Relaxed surfaces of BiInSe3 (R3m)

Miller indices refer to the conventional cell with roughly a = 4.1 Å, c = 29.4 Å. A slab's termination, or an adsorbate's site, needn't be the most stable one. Unless it was free, the lattice is the bulk crystal's, which may come from another functional.

A (0001) slab (2 Bi, 2 In and 6 Se atoms), relaxed in r2SCAN with the first 4 atoms held:
10
Lattice="4.0657 0 0 -2.0329 3.521 0 0 0 31.0294" pbc="T T F"
Bi 0 0 12.321
Se 2.033 1.174 13.904
Se 0 2.347 17.125
In 0 0 18.423
Se 0 0 7.25
In 2.033 1.174 8.533
Se 0 2.347 10.322
Se 2.033 1.174 20.204
Bi 0 2.347 22.207
Se 0 0 23.789

A (11-20) slab (6 Bi, 6 In and 18 Se atoms), relaxed in r2SCAN with the first 10 atoms held:
30
Lattice="7.042 0 0 2.3473 9.8951 0 0 0 24.6243" pbc="T T F"
Se 7.042 0.013 11.296
Bi 4.695 2.025 11.296
Se 2.347 3.608 11.296
Se 7.042 6.829 11.296
In 4.695 8.127 11.296
Se 3.521 0.013 13.329
Bi 1.174 2.025 13.329
Se 5.868 3.608 13.329
Se 3.521 6.829 13.329
In 8.216 8.127 13.329
Se 6.793 6.946 6.904
Se 2.379 3.32 7.08
Bi 4.547 1.859 7.203
Se 2.591 9.558 7.295
In 4.671 8.049 7.696
Se 5.873 3.426 8.987
In 8.194 7.81 8.976
Bi 1.177 1.882 9.108
Se 3.745 0.05 9.17
Se 3.489 6.549 9.476
Se 7.01 6.549 15.148
Se 0.224 0.05 15.454
Bi 4.698 1.882 15.516
Se 2.352 3.426 15.638
In 4.673 7.81 15.649
In 8.192 8.049 16.928
Se 6.112 9.558 17.329
Bi 1.026 1.859 17.421
Se 5.9 3.32 17.545
Se 3.272 6.946 17.721

A (0 1 -1 11) slab (6 Bi, 6 In and 18 Se atoms), relaxed in r2SCAN with the first 12 atoms held:
30
Lattice="4.0657 0 0 2.0329 16.2663 0 0 0 27.611" pbc="T T F"
Se 2.033 14.831 11.514
In 2.033 0.286 11.83
Se 2.033 9.146 11.813
Se 4.066 2.301 12.53
Bi 2.033 4.456 13.413
Se 4.066 12.036 13.656
Se 4.066 6.351 13.955
In 2.033 13.758 13.972
Se 4.066 15.773 14.672
Bi 4.066 1.662 15.555
Se 2.033 9.242 15.798
Se 2.033 3.556 16.097
Se 4.064 4.256 7.219
In 2.034 5.939 7.95
Se 4.071 7.805 8.195
Se 2.033 1.321 9.338
Bi 2.04 10.32 9.263
In 4.066 3.022 9.609
Se 4.074 12.032 9.752
Se 2.032 5.012 10.477
Bi 4.068 7.276 11.207
In 4.074 10.907 16.204
Se 2.222 12.979 17.021
Bi 4.184 15.241 17.812
In 1.545 7.941 18.045
Se 0.146 0.87 18.28
Se 3.575 6.503 18.557
Se 4.289 10.284 18.931
Bi 2.083 12.264 19.675
Se 4.286 14.255 20.354

A (01-18) slab (6 Bi, 6 In and 18 Se atoms), relaxed in r2SCAN with the first 10 atoms held:
30
Lattice="4.0657 0 0 0 13.6409 0 0 0 28.4193" pbc="T T F"
Se 0 0.106 12.338
In 2.033 1.856 12.38
Se 0 3.956 12.755
Bi 2.033 6.223 13.289
Se 0 8.179 13.527
Se 2.033 11.323 14.892
In 0 13.073 14.935
Se 2.033 1.532 15.309
Bi 0 3.799 15.843
Se 2.033 5.756 16.081
Se 0 4.991 7.184
In 2.033 6.765 7.638
Se 0 8.645 7.569
Bi 2.033 11.322 8.087
Se 0 13.088 8.294
Se 2.033 2.464 9.753
In 0 4.187 9.753
Se 2.033 6.29 10.283
Bi 0 8.655 10.614
Se 2.033 10.616 10.788
Se 0 8.753 17.08
In 2.033 10.468 17.477
Se 0 12.662 17.978
Bi 2.033 1.389 18.465
Se 0 3.34 18.658
In 0 7.702 19.461
Se 2.033 10.205 20.148
Se 2.033 6.386 20.247
Bi 0 12.287 20.684
Se 2.033 0.691 21.11
